Relaxed point defects in CdZnMg6O8 (Fm-3m)

Each is one defect in a periodic cell, named by the atoms that it adds and removes. Nearby atoms may have rearranged, and its site needn't be the most stable one. Unless it was free, the lattice is the bulk crystal's, which may come from another functional.

O in place of one Mg atom (Cd6Mg35O49Zn6, charge -3, atomic moments summing to 0.9 μB), loosely relaxed in r2SCAN:
96
Lattice="8.6017 -4.3009 4.3009 8.6017 4.3009 -4.3009 4.3009 8.6017 4.3009" pbc="T T T"
Cd 8.602 4.42 -4.111
Mg 6.448 4.102 -2.171
O 10.931 6.448 -2.159
Mg 12.93 2.131 -2.11
Mg 10.794 4.332 -2.136
O 8.87 3.868 -2.025
Zn 8.627 4.357 -0.129
Mg 10.708 6.431 -0.072
Cd 8.605 8.514 -0.088
O 2.243 0.007 0.005
Zn 4.299 0.01 0.011
O 6.37 -0.001 0.006
Zn 12.918 0.013 0.013
O 12.788 2.046 -0.023
O 4.339 2.079 -0.02
Mg 6.475 2.127 0.016
Mg 2.108 2.153 0.048
O 8.599 2.175 0.047
Mg 10.713 2.16 -0.039
Cd 4.319 4.325 0.004
O 6.546 4.253 -0.022
O 10.712 4.307 0.016
O 15.164 4.38 -0.031
O 12.927 6.522 0.005
O 10.834 8.589 -0.019
Zn 12.907 8.59 -0.037
Mg 10.774 10.723 -0.045
O 12.898 10.672 -0.011
Cd 12.959 4.252 0.07
O 8.649 6.352 0.224
Mg 15.269 2.173 0.315
O 17.212 4.536 2.047
O 4.335 -0.023 2.103
O 12.903 -0.019 2.079
O 16.096 1.409 2.073
O 6.45 2.157 2.143
Mg 8.599 2.153 2.147
O 14.508 2.682 2.104
Mg 19.304 4.236 2.126
Mg 6.476 4.35 2.11
O 8.592 4.281 2.079
Mg 10.686 4.364 2.136
Mg 15.123 4.473 2.138
Mg 12.85 6.482 2.141
Mg 6.434 8.572 2.14
Mg 10.702 8.577 2.136
O 12.891 8.571 2.069
Mg 12.94 10.603 2.115
O 15.13 10.618 2.133
Mg 8.575 10.708 2.14
O 10.748 10.676 2.14
Mg 6.472 -0.038 2.183
O 8.602 0.034 2.211
Mg 10.719 -0.028 2.163
Mg 4.337 2.149 2.158
O 10.706 2.145 2.152
Mg 12.716 2.167 2.151
O 4.341 4.317 2.217
O 12.69 4.484 2.249
O 6.451 6.451 2.236
Mg 8.566 6.476 2.188
O 10.722 6.506 2.197
O 15.042 6.504 2.154
Mg 17.254 6.511 2.162
O 8.585 8.614 2.209
Mg 15.088 8.573 2.154
O 17.232 8.577 2.232
Mg 15.292 2.097 3.871
O 8.671 -2.03 4.045
Zn 8.618 -0.044 4.345
O 10.689 0.004 4.295
O 8.608 2.107 4.279
Mg 6.464 2.173 4.274
Mg 10.722 2.163 4.331
O 12.791 2.234 4.311
O 6.378 4.284 4.3
Cd 8.597 4.321 4.304
O 10.807 4.318 4.336
Zn 12.925 4.268 4.264
O 14.989 4.362 4.303
Mg 10.747 6.446 4.313
O 12.907 6.381 4.323
Mg 6.43 6.468 4.327
O 8.604 6.538 4.308
Mg 15.077 6.455 4.319
O 17.217 6.506 4.312
O 19.274 8.528 4.279
Cd 12.899 8.582 4.307
O 15.127 8.57 4.309
Mg 12.934 2.179 6.445
O 12.92 4.291 6.409
O 10.747 6.444 6.415
Mg 12.904 6.418 6.407
O 15.085 6.455 6.424
O 10.774 2.155 6.451
Mg 10.802 4.318 6.489

O in place of one Cd atom (Cd5Mg36O49Zn6, charge -2), loosely relaxed in r2SCAN:
96
Lattice="8.6017 -4.3009 4.3009 8.6017 4.3009 -4.3009 4.3009 8.6017 4.3009" pbc="T T T"
Mg 6.576 4.299 -2.274
Mg 10.673 4.299 -2.246
Mg 8.614 6.368 -2.232
O 10.761 6.442 -2.162
Mg 4.319 2.143 -2.143
Mg 12.915 2.144 -2.131
O 8.629 4.309 -2.035
Cd 8.59 0.006 -0.005
O 14.69 0.468 0.033
Mg 2.073 2.055 -0.011
O 4.314 2.067 -0.007
O 12.82 2.12 0.002
Mg 6.465 2.16 -0.027
O 8.606 2.22 0.01
Mg 10.723 2.18 -0.015
Mg 15.176 2.324 -0.002
Cd 4.321 4.299 -0.01
O 6.536 4.297 -0.007
Zn 8.604 4.3 -0.022
O 10.677 4.314 0.022
Cd 12.893 4.31 -0.008
O 15.133 4.352 -0.001
Mg 6.457 6.45 -0.007
O 8.608 6.374 0.02
Mg 10.739 6.432 -0.012
O 12.914 6.519 0
O 10.83 8.536 -0.003
Cd 8.595 8.585 -0.002
Zn 12.943 8.566 -0.01
O 12.986 10.545 -0.009
Mg 10.838 10.568 -0.004
Mg 12.905 10.846 2.024
O 6.472 -2.108 2.141
O 4.315 0.002 2.073
Mg 6.46 0.015 2.119
O 12.889 -0.012 2.071
Mg 4.301 2.134 2.125
O 6.465 2.145 2.138
Mg 12.929 2.138 2.128
Mg 8.614 2.154 2.148
Mg 2.168 4.269 2.113
O 8.607 4.295 2.079
O 17.22 4.313 2.075
O 6.466 6.441 2.144
O 12.907 8.562 2.079
Mg 15.038 8.607 2.131
O 15.056 10.746 2.146
O 8.609 0.013 2.218
Mg 10.744 -0.011 2.17
O 10.754 2.151 2.155
O 15.08 2.205 2.167
O 4.312 4.254 2.211
Mg 6.454 4.302 2.151
Mg 10.759 4.297 2.158
O 12.914 4.311 2.23
Mg 15.069 4.316 2.174
Mg 8.599 6.447 2.158
O 10.76 6.44 2.162
Mg 12.909 6.443 2.159
O 15.071 6.45 2.162
Mg 17.244 6.455 2.153
Mg 6.378 8.595 2.227
O 8.616 8.59 2.22
Mg 10.76 8.576 2.173
O 17.206 8.588 2.235
O 10.76 10.707 2.159
Mg 4.314 6.537 2.256
O 8.611 -2.038 4.295
Zn 8.644 -0.006 4.297
O 10.698 -0.004 4.289
Mg 6.473 2.144 4.297
O 8.62 2.068 4.298
Mg 10.786 2.154 4.313
O 12.918 2.22 4.277
O 6.418 4.248 4.298
Cd 8.63 4.303 4.318
O 10.837 4.296 4.3
Zn 12.908 4.296 4.321
O 14.991 4.318 4.293
Mg 10.766 6.436 4.325
O 12.908 6.385 4.291
Mg 15.036 6.433 4.317
Mg 6.402 6.514 4.297
O 8.614 6.517 4.307
O 17.26 6.527 4.302
O 20.111 8.071 4.277
O 6.537 8.59 4.293
Zn 8.57 8.592 4.298
O 10.67 8.595 4.299
O 15.101 8.588 4.3
Zn 17.087 8.593 4.301
O 12.938 4.307 6.325
O 10.768 2.101 6.428
O 15.065 6.45 6.444
Mg 12.916 6.368 6.524
Mg 10.89 4.293 6.593

O in place of one Cd atom (Cd5Mg36O49Zn6, charge -4), loosely relaxed in r2SCAN:
96
Lattice="8.6017 -4.3009 4.3009 8.6017 4.3009 -4.3009 4.3009 8.6017 4.3009" pbc="T T T"
Mg 10.701 4.301 -2.225
Mg 8.637 6.405 -2.205
O 10.773 6.451 -2.169
Mg 4.32 2.14 -2.125
Mg 12.991 2.05 -1.965
O 8.642 4.41 -2.031
O 14.438 0.849 -0.156
O 13.333 10.34 -0.154
Mg 6.496 2.191 -0.057
Mg 10.558 2.235 -0.081
Zn 12.74 0.058 -0.02
Mg 2.109 2.058 -0.012
O 4.303 2.067 -0.007
O 12.459 2.224 0.049
Mg 15.324 2.427 -0.042
Cd 4.358 4.304 -0.047
Zn 8.558 4.303 -0.045
Cd 12.887 4.299 -0.013
O 10.629 4.372 0.017
O 15.148 4.376 0.008
Mg 6.46 6.415 -0.011
O 8.611 6.387 0.006
Mg 10.735 6.427 -0.016
O 12.9 6.488 -0.018
O 10.811 8.509 -0.02
Zn 12.963 8.494 -0.014
Cd 8.56 8.569 0.01
Mg 10.617 10.485 0.012
O 8.565 2.246 0.14
O 6.543 4.303 0.106
Mg 12.801 11.156 1.53
Mg 15.131 0.138 1.61
O 12.885 -0.002 2.049
O 6.548 -1.985 2.1
O 4.319 0.012 2.073
Mg 6.468 0.043 2.085
Mg 4.315 2.132 2.113
Mg 12.869 2.153 2.065
Mg 2.196 4.267 2.11
O 8.618 4.308 2.113
Mg 10.744 4.28 2.138
O 17.231 4.306 2.085
Mg 8.625 6.424 2.144
O 6.544 6.452 2.106
O 12.891 8.433 2.058
Mg 14.964 8.628 2.088
O 14.987 10.782 2.114
O 8.63 0.023 2.221
Mg 10.739 0.019 2.156
O 6.457 2.12 2.158
O 10.712 2.144 2.227
Mg 8.61 2.168 2.193
O 15.087 2.238 2.157
O 4.304 4.21 2.171
Mg 6.471 4.292 2.196
O 12.917 4.305 2.228
Mg 15.049 4.312 2.19
O 10.754 6.43 2.152
Mg 12.902 6.401 2.177
O 15.044 6.391 2.17
Mg 17.199 6.486 2.153
Mg 6.401 8.574 2.242
O 8.598 8.568 2.225
Mg 10.779 8.551 2.185
O 17.004 8.563 2.233
O 10.688 10.583 2.21
Mg 4.375 6.479 2.286
O 10.872 4.304 4.2
O 8.678 -2.019 4.291
Zn 8.696 0.022 4.303
O 10.729 0 4.299
Mg 6.488 2.115 4.312
O 8.638 2.05 4.33
Mg 10.808 2.192 4.342
O 12.929 2.221 4.306
O 6.501 4.115 4.285
O 14.967 4.312 4.304
O 12.916 6.381 4.312
Mg 15.026 6.444 4.311
Mg 6.571 6.502 4.305
O 8.644 6.515 4.316
O 17.183 6.51 4.301
O 6.567 8.595 4.304
Zn 8.602 8.59 4.309
O 10.67 8.587 4.295
Cd 12.869 8.646 4.253
O 15.054 8.553 4.319
Cd 8.7 4.295 4.373
Zn 12.888 4.282 4.361
Mg 10.775 6.412 4.358
O 20.233 7.68 4.524
O 12.976 4.301 6.382
O 10.752 2.097 6.461
Mg 12.941 6.409 6.477
O 15.078 6.446 6.451
Mg 11.148 4.191 7.145

O in place of one Cd atom (Cd5Mg36O49Zn6, charge -3, atomic moments summing to 0.9 μB), loosely relaxed in r2SCAN:
96
Lattice="8.6017 -4.3009 4.3009 8.6017 4.3009 -4.3009 4.3009 8.6017 4.3009" pbc="T T T"
Mg 10.687 4.307 -2.239
Mg 8.613 6.391 -2.22
O 10.76 6.448 -2.165
Mg 12.91 2.123 -2.093
Mg 4.304 2.161 -2.135
O 8.644 4.362 -2.016
O 13.188 10.405 -0.079
Cd 8.579 0.032 -0.029
Zn 12.769 0.041 -0.002
O 14.591 0.543 0.025
Mg 2.08 2.059 -0.011
O 4.314 2.069 -0.011
Mg 6.483 2.184 -0.041
Mg 10.662 2.206 -0.036
O 12.67 2.18 -0.001
Mg 15.196 2.319 0.004
Cd 4.334 4.305 -0.024
O 6.539 4.302 0.039
Zn 8.586 4.302 -0.022
O 10.66 4.344 0.022
Cd 12.889 4.314 -0.012
O 15.135 4.346 0.002
Mg 6.453 6.435 -0.011
O 8.609 6.385 0.017
Mg 10.73 6.434 -0.014
O 12.904 6.507 -0.011
O 10.814 8.54 -0.012
Zn 12.948 8.507 -0.02
Mg 10.701 10.551 -0.016
O 8.592 2.237 0.066
Mg 15.208 0.019 1.834
Mg 12.867 10.987 1.792
O 6.479 -2.09 2.148
O 4.314 0.009 2.067
Mg 6.461 0.012 2.115
O 12.836 -0.011 2.082
Mg 4.304 2.133 2.109
O 6.457 2.128 2.143
Mg 12.905 2.132 2.1
Mg 2.175 4.271 2.11
O 8.607 4.305 2.092
Mg 10.753 4.294 2.143
O 17.22 4.317 2.082
O 6.504 6.45 2.128
Mg 8.614 6.442 2.148
O 12.893 8.512 2.065
Mg 15.003 8.618 2.11
O 15.026 10.771 2.125
Mg 8.619 -2.207 2.207
O 8.609 0.01 2.218
Mg 10.733 0.005 2.169
Mg 8.606 2.159 2.165
O 10.729 2.151 2.171
O 15.075 2.228 2.173
O 4.305 4.229 2.189
Mg 6.46 4.297 2.168
O 12.915 4.311 2.227
Mg 15.055 4.315 2.182
O 10.757 6.447 2.154
Mg 12.903 6.429 2.17
O 15.054 6.427 2.161
Mg 17.216 6.48 2.153
Mg 6.387 8.595 2.229
O 8.616 8.593 2.222
Mg 10.769 8.579 2.174
O 17.1 8.59 2.233
O 10.736 10.692 2.161
Mg 4.341 6.53 2.284
O 10.854 4.301 4.223
O 8.626 -2.034 4.297
Zn 8.652 -0.004 4.302
O 10.701 0.004 4.301
Mg 6.485 2.129 4.299
O 8.624 2.056 4.309
Mg 10.793 2.18 4.327
O 12.917 2.225 4.292
O 6.461 4.183 4.286
Cd 8.669 4.295 4.345
Zn 12.894 4.294 4.332
O 14.977 4.322 4.3
Cd 17.173 4.279 4.304
Mg 10.769 6.415 4.345
O 12.904 6.392 4.302
Mg 15.028 6.444 4.315
Mg 6.5 6.506 4.286
O 8.622 6.517 4.311
O 17.216 6.519 4.303
O 6.555 8.595 4.294
Zn 8.59 8.599 4.299
O 10.67 8.593 4.299
O 15.081 8.579 4.303
O 20.415 7.775 4.375
O 12.956 4.318 6.338
O 10.755 2.113 6.453
O 15.058 6.45 6.45
Mg 11.019 4.269 6.9

O in place of one Zn atom (Cd6Mg36O49Zn5, charge +2), loosely relaxed in r2SCAN:
96
Lattice="8.6017 -4.3009 4.3009 8.6017 4.3009 -4.3009 4.3009 8.6017 4.3009" pbc="T T T"
Mg 6.468 4.308 -2.15
Mg 10.749 4.277 -2.164
O 8.599 4.304 -2.077
Mg 8.605 6.451 -2.139
O 10.746 6.457 -2.144
O 6.369 0.005 0.025
Cd 8.606 -0.008 0.041
O 14.974 0.023 0.006
Mg 2.165 2.14 -0.015
O 4.298 2.067 -0.014
Mg 10.732 2.136 -0.01
O 12.902 2.08 0.004
Mg 15.051 2.149 -0.002
Mg 6.448 2.156 0.016
O 8.588 2.213 0.001
O 6.53 4.298 -0.012
Zn 8.592 4.286 0.005
O 10.672 4.27 -0.012
Cd 12.906 4.257 0.002
O 15.137 4.293 0.005
Mg 10.744 6.347 0.001
Mg 6.444 6.45 0.007
O 8.634 6.39 -0.002
O 12.859 6.407 0.006
Mg 15.019 6.509 0.002
O 10.982 8.599 -0.005
O 12.422 8.579 0.01
O 12.861 10.786 -0.004
O 4.287 -0.008 2.083
Mg 10.75 -0.006 2.142
O 12.903 -0.006 2.066
O 10.746 2.139 2.143
O 4.26 4.295 2.101
O 8.605 4.296 2.057
O 17.244 4.294 2.092
O 6.437 6.444 2.148
O 10.749 6.457 2.139
Mg 12.886 6.46 2.138
Mg 17.203 6.452 2.14
Mg 6.445 8.585 2.141
Mg 15.017 8.594 2.088
Mg 8.611 10.729 2.14
O 10.753 10.739 2.135
Mg 12.893 10.726 2.13
O 15.037 10.738 2.144
O 6.45 -2.152 2.154
Mg 6.429 0.002 2.158
O 8.599 -0.012 2.214
O 6.428 2.149 2.159
Mg 4.284 2.165 2.167
Mg 8.585 2.165 2.16
Mg 12.893 2.155 2.153
O 15.052 2.154 2.154
Mg 6.41 4.295 2.213
Mg 10.739 4.285 2.16
O 12.892 4.296 2.229
Mg 15.045 4.304 2.154
Mg 4.288 6.424 2.166
Mg 8.597 6.436 2.157
O 15.043 6.443 2.15
O 8.634 8.594 2.201
Mg 10.747 8.594 2.245
O 12.861 8.589 2.195
O 17.21 8.592 2.248
Cd 8.613 -4.261 4.298
O 8.601 -2.077 4.297
Zn 8.596 0.005 4.3
O 10.673 -0.017 4.266
Cd 12.913 -0.004 4.251
O 8.61 2.044 4.302
Mg 10.746 2.158 4.288
O 12.893 2.223 4.293
O 6.415 4.29 4.303
Cd 8.601 4.295 4.3
O 10.823 4.291 4.301
Zn 12.899 4.295 4.3
O 14.969 4.295 4.297
Cd 17.18 4.293 4.297
Mg 6.411 6.378 4.298
Mg 10.739 6.433 4.31
O 12.892 6.366 4.301
Mg 15.044 6.439 4.29
O 8.605 6.54 4.296
O 17.242 6.502 4.298
Mg 19.358 6.536 4.297
O 6.529 8.602 4.293
Zn 8.592 8.59 4.307
O 15.138 8.589 4.3
Zn 17.197 8.595 4.285
Mg 10.758 -0.004 6.355
Mg 10.745 4.305 6.434
O 12.893 4.297 6.371
Mg 8.592 6.435 6.428
Mg 12.898 6.438 6.439
O 15.058 6.44 6.44
O 10.753 2.135 6.459

O in place of one Zn atom (Cd6Mg36O49Zn5, charge -2), loosely relaxed in r2SCAN:
96
Lattice="8.6017 -4.3009 4.3009 8.6017 4.3009 -4.3009 4.3009 8.6017 4.3009" pbc="T T T"
Mg 10.775 4.265 -2.192
O 10.755 6.391 -2.179
O 6.464 2.228 -2.114
Mg 6.481 4.323 -2.121
O 8.619 4.317 -2.066
Mg 8.637 6.458 -2.148
Mg 10.881 8.594 -2.005
O 11.522 8.008 -0.052
Cd 0.037 0.038 0.003
Cd 8.597 -0.001 0.021
O 10.832 0.009 0.017
O 14.984 0.068 0.002
O 12.905 2.04 0
O 4.312 2.06 -0.016
Mg 10.734 2.125 -0.017
Mg 15.075 2.15 -0.006
Mg 2.187 2.157 0.014
Mg 6.454 2.153 -0.003
O 8.604 2.226 0.017
O 10.678 4.225 -0.004
Cd 12.934 4.208 -0.015
O 6.548 4.323 -0.001
Zn 8.591 4.269 -0.001
O 15.175 4.258 0.003
Mg 10.762 6.24 -0.004
O 13.014 6.322 -0.018
Mg 6.43 6.427 0.018
O 8.643 6.36 0.004
O 12.898 10.781 -0.004
O 10.506 9.096 0.084
Mg 12.896 6.542 2.017
O 10.758 -2.15 2.15
O 4.311 -0.043 2.053
Mg 6.445 0.003 2.148
O 12.914 0.013 2.066
O 6.473 2.138 2.14
O 4.342 4.315 2.112
O 8.626 4.294 2.065
Mg 15.034 4.311 2.129
O 17.234 4.291 2.09
O 6.461 6.457 2.142
Mg 10.841 8.611 2.064
Mg 14.981 8.598 2.066
Mg 8.632 10.735 2.132
Mg 12.899 10.686 2.078
O 15.061 10.739 2.136
O 8.609 -0.006 2.232
Mg 10.758 -0.003 2.155
O 10.756 2.136 2.159
Mg 12.902 2.143 2.158
Mg 4.31 2.221 2.246
Mg 8.601 2.153 2.156
O 15.068 2.157 2.161
Mg 6.392 4.293 2.211
Mg 10.772 4.273 2.17
O 12.903 4.266 2.228
Mg 4.305 6.386 2.215
Mg 8.616 6.444 2.165
O 10.753 6.406 2.155
O 15.066 6.444 2.151
Mg 17.228 6.447 2.167
Mg 6.442 8.594 2.176
O 8.602 8.591 2.222
O 12.919 8.617 2.169
O 17.229 8.605 2.227
O 8.617 -2.067 4.297
Zn 8.628 0.008 4.324
O 10.679 -0.007 4.29
Cd 12.911 -0.015 4.269
O 8.624 2.061 4.308
Mg 10.77 2.128 4.324
Mg 6.427 2.194 4.294
O 12.906 2.23 4.289
O 6.453 4.29 4.292
Cd 8.62 4.293 4.297
O 10.835 4.298 4.299
Zn 12.894 4.301 4.295
O 14.931 4.299 4.3
Cd 17.069 4.273 4.302
Mg 6.378 6.369 4.289
O 12.903 6.366 4.31
O 8.622 6.521 4.29
Mg 10.767 6.464 4.272
Mg 15.031 6.478 4.284
O 17.165 6.559 4.303
Mg 19.421 6.658 4.3
O 6.551 8.598 4.286
Zn 8.612 8.597 4.29
O 10.672 8.6 4.291
Zn 17.19 8.595 4.286
O 10.772 2.196 6.438
Mg 10.773 4.319 6.422
O 12.907 4.321 6.37
Mg 8.602 6.431 6.417
O 10.763 6.45 6.44
Mg 12.912 6.454 6.446

O in place of one Zn atom (Cd6Mg36O49Zn5, charge +1, atomic moments summing to 0.9 μB), loosely relaxed in r2SCAN:
96
Lattice="8.6017 -4.3009 4.3009 8.6017 4.3009 -4.3009 4.3009 8.6017 4.3009" pbc="T T T"
Mg 6.472 4.307 -2.153
Mg 10.75 4.274 -2.164
O 8.602 4.309 -2.077
Mg 8.617 6.451 -2.14
O 10.755 6.458 -2.147
Zn 4.291 -0.009 0.011
O 6.36 0.001 0.031
Cd 8.602 -0.009 0.044
O 14.972 0.026 0.002
Mg 2.17 2.144 -0.017
O 4.301 2.069 -0.015
Mg 10.728 2.13 -0.012
O 12.897 2.064 0.006
Mg 15.051 2.15 -0.003
Mg 6.448 2.155 0.018
O 8.586 2.211 0.003
Cd 12.904 4.247 0.001
O 6.539 4.301 -0.014
Zn 8.593 4.283 0.002
O 10.661 4.263 -0.009
O 15.138 4.291 0.012
Mg 10.76 6.341 -0.003
Mg 6.444 6.443 0.006
O 8.637 6.396 0.001
O 12.864 6.398 0.009
Mg 14.998 6.504 0.001
O 10.949 8.597 -0.003
O 12.39 8.587 0.005
O 12.872 10.794 -0.009
O 4.286 -0.011 2.082
Mg 10.749 -0.007 2.143
O 12.905 -0.004 2.058
O 10.752 2.138 2.145
O 4.268 4.302 2.1
O 8.604 4.299 2.062
Mg 15.039 4.302 2.147
O 17.245 4.298 2.095
O 6.442 6.447 2.144
O 10.747 6.454 2.138
Mg 12.886 6.469 2.126
Mg 17.202 6.456 2.138
Mg 14.999 8.59 2.089
Mg 8.608 10.733 2.144
O 10.745 10.738 2.135
Mg 12.886 10.715 2.117
O 15.032 10.733 2.143
Mg 6.426 0.002 2.164
O 8.595 -0.012 2.228
O 6.44 2.149 2.159
Mg 12.902 2.15 2.15
Mg 4.294 2.175 2.182
Mg 8.59 2.163 2.158
O 15.064 2.154 2.154
Mg 6.398 4.296 2.211
Mg 10.739 4.284 2.157
O 12.889 4.29 2.236
Mg 4.29 6.42 2.175
Mg 8.597 6.435 2.16
O 15.046 6.44 2.152
Mg 6.446 8.586 2.15
O 8.64 8.593 2.197
O 12.864 8.586 2.194
O 17.211 8.592 2.242
Mg 10.761 8.594 2.253
Cd 12.917 -0.005 4.25
Cd 8.616 -4.258 4.297
O 8.604 -2.066 4.297
Zn 8.595 0.007 4.3
O 10.673 -0.011 4.266
O 8.608 2.051 4.304
Mg 10.749 2.153 4.289
O 12.895 2.229 4.291
O 6.413 4.292 4.301
Cd 8.594 4.295 4.298
O 10.82 4.293 4.301
Zn 12.899 4.295 4.299
O 14.973 4.296 4.298
Cd 17.177 4.295 4.298
Mg 6.399 6.383 4.296
Mg 10.742 6.438 4.308
O 12.893 6.36 4.304
Mg 15.041 6.447 4.289
O 8.607 6.533 4.296
O 17.247 6.5 4.296
Mg 19.375 6.547 4.297
O 6.54 8.606 4.292
O 15.137 8.582 4.303
Zn 17.196 8.596 4.285
Mg 10.771 -0.005 6.348
Mg 10.75 4.304 6.441
O 12.897 4.304 6.363
Mg 8.581 6.437 6.432
Mg 12.893 6.445 6.444
O 15.054 6.439 6.437
O 10.75 2.134 6.458
O 10.742 6.447 6.453

O in place of one Zn atom (Cd6Mg36O49Zn5, charge -1, atomic moments summing to 0.9 μB), loosely relaxed in r2SCAN:
96
Lattice="8.6017 -4.3009 4.3009 8.6017 4.3009 -4.3009 4.3009 8.6017 4.3009" pbc="T T T"
Mg 10.762 4.26 -2.19
O 10.761 6.357 -2.247
O 6.458 2.237 -2.062
Mg 6.499 4.318 -2.123
O 8.617 4.312 -2.071
Mg 8.654 6.448 -2.143
O 10.913 8.101 -0.491
Zn 4.296 -0.007 0.02
Cd 8.627 -0.008 0.043
O 10.849 -0.007 0.016
O 14.99 0.054 -0.007
Mg 2.197 2.115 -0.025
O 4.316 2.063 -0.018
Mg 10.735 2.128 -0.013
O 12.909 2.059 -0.002
Mg 15.075 2.149 -0.005
Mg 6.46 2.183 0.034
O 8.604 2.214 0.038
O 10.68 4.229 0.001
Cd 12.931 4.245 -0.001
O 6.559 4.328 0.015
Zn 8.6 4.272 0
O 15.152 4.274 0.001
Mg 10.789 6.243 0.023
Mg 6.473 6.447 0.018
O 8.631 6.368 0.009
O 12.906 6.396 0.014
Mg 14.982 6.516 -0.002
Cd 8.635 8.597 -0.004
O 12.905 10.788 -0.018
O 6.378 -0.011 0.061
O 10.86 9.086 0.491
O 4.304 -0.05 2.077
Mg 10.771 -0.003 2.142
O 12.918 0.018 2.056
Mg 12.92 2.152 2.148
O 4.308 4.312 2.102
O 8.634 4.294 2.074
Mg 15.067 4.303 2.144
O 17.228 4.302 2.064
O 6.465 6.447 2.149
O 15.067 6.445 2.149
Mg 12.904 6.51 2.083
Mg 17.212 6.459 2.136
Mg 6.47 8.576 2.147
Mg 14.978 8.597 2.075
Mg 8.653 10.736 2.145
Mg 12.871 10.661 2.063
O 15.05 10.731 2.143
Mg 6.435 0.006 2.164
O 8.607 -0.008 2.231
O 10.765 2.145 2.154
Mg 4.269 2.231 2.235
O 6.448 2.151 2.164
Mg 8.595 2.164 2.164
O 15.078 2.154 2.152
Mg 6.386 4.304 2.218
Mg 10.764 4.275 2.169
O 12.912 4.282 2.235
Mg 4.311 6.38 2.214
Mg 8.61 6.434 2.163
O 10.761 6.432 2.159
O 8.62 8.583 2.231
O 12.898 8.579 2.19
O 17.234 8.597 2.234
Mg 10.791 8.568 2.345
O 10.689 0.001 4.239
Cd 12.945 -0.005 4.246
Cd 8.644 -4.258 4.298
O 8.618 -2.063 4.276
Zn 8.6 0.007 4.291
O 8.629 2.059 4.298
Mg 10.773 2.169 4.283
O 12.913 2.236 4.281
O 6.429 4.292 4.3
Cd 8.603 4.294 4.303
O 10.834 4.295 4.299
Zn 12.925 4.296 4.295
O 15.01 4.297 4.295
Mg 6.384 6.372 4.291
Mg 10.765 6.423 4.317
O 12.913 6.357 4.31
O 8.635 6.521 4.301
Mg 15.066 6.45 4.29
O 17.222 6.534 4.29
Mg 19.41 6.641 4.275
O 6.557 8.577 4.268
Zn 17.201 8.602 4.286
Mg 10.801 0.023 6.253
O 10.76 2.158 6.44
Mg 10.775 4.314 6.425
O 12.913 4.312 6.357
Mg 8.598 6.426 6.427
O 10.769 6.441 6.447
Mg 12.922 6.444 6.441
O 15.077 6.443 6.441

Mg in place of one O atom (Cd6Mg37O47Zn6, charge +2), loosely relaxed in r2SCAN:
96
Lattice="8.6017 -4.3009 4.3009 8.6017 4.3009 -4.3009 4.3009 8.6017 4.3009" pbc="T T T"
O 10.658 6.479 -2.107
O 6.407 2.104 -2.003
O 8.539 4.304 -2.036
Mg 10.6 4.352 -1.955
Zn 5.092 0.78 -0.055
Cd 12.902 4.28 -0.092
O 15.097 4.313 -0.059
Mg 10.784 2.123 0.006
O 12.895 2.081 -0.049
Mg 15.074 2.1 -0.017
O 3.979 2.198 -0.001
O 8.712 2.243 -0.012
Mg 6.803 2.481 -0.012
O 10.681 4.315 0.029
O 6.523 4.393 0.01
Zn 8.633 4.387 0.035
Mg 15.026 6.413 -0.007
Mg 10.708 6.469 0.036
O 12.855 6.486 -0.039
Zn 12.823 8.528 -0.009
O 12.809 10.63 0.028
O 8.564 6.416 0.056
Cd 8.583 8.618 0.079
O 10.781 8.596 0.057
O 4.137 0.037 1.818
O 6.402 2.113 1.991
Mg 12.8 -2.06 2.12
Mg 10.745 0.032 2.138
O 12.904 0.022 2.066
Mg 15.066 0.057 2.083
O 10.758 2.151 2.143
Mg 12.898 2.175 2.132
O 15.03 2.171 2.138
Mg 17.141 2.185 2.148
Mg 6.406 4.281 2.135
O 8.559 4.272 2.069
Mg 10.754 4.286 2.14
Mg 15.033 4.297 2.139
O 17.169 4.313 2.104
O 10.71 6.441 2.149
Mg 12.9 6.402 2.147
O 15.041 6.429 2.147
Mg 10.863 8.541 2.129
O 12.923 8.573 2.059
Mg 12.908 10.746 2.134
O 15.025 10.725 2.105
Mg 6.545 -0.051 2.156
O 8.606 0.005 2.22
Mg 8.646 2.134 2.169
Mg 4.177 2.207 2.155
O 4.254 4.3 2.229
O 12.888 4.298 2.179
Mg 19.295 4.338 2.174
O 6.386 6.439 2.197
Mg 8.551 6.413 2.187
Mg 17.191 6.435 2.157
Mg 15.063 8.528 2.176
O 17.193 8.572 2.228
O 8.427 8.623 2.486
O 8.542 -2.059 4.294
Mg 10.581 -1.944 4.295
Zn 8.565 0.023 4.318
O 10.641 0.064 4.304
Cd 12.89 0.074 4.295
O 8.559 2.063 4.277
Mg 10.734 2.163 4.304
Mg 15.021 2.166 4.283
O 12.887 2.262 4.302
O 6.327 4.154 4.264
Cd 8.583 4.257 4.304
O 10.796 4.29 4.28
Zn 12.853 4.303 4.26
O 14.967 4.294 4.273
Mg 6.198 6.078 4.298
O 12.903 6.349 4.28
Mg 10.756 6.363 4.295
O 8.466 6.459 4.297
Mg 15.037 6.456 4.274
O 17.206 6.516 4.343
Mg 19.358 6.492 4.306
Mg 7.575 8.142 4.324
O 10.848 8.373 4.294
Cd 4.8 8.587 4.306
Cd 12.999 8.592 4.294
O 15.177 8.593 4.29
Zn 17.256 8.604 4.29
O 19.364 8.585 4.315
Mg 14.892 4.339 6.259
O 12.842 4.304 6.369
Mg 8.578 6.388 6.423
O 10.708 6.445 6.436
Mg 12.861 6.437 6.435
O 14.988 6.476 6.415
O 10.719 2.146 6.457
Mg 12.834 2.172 6.456
Mg 10.768 4.284 6.501
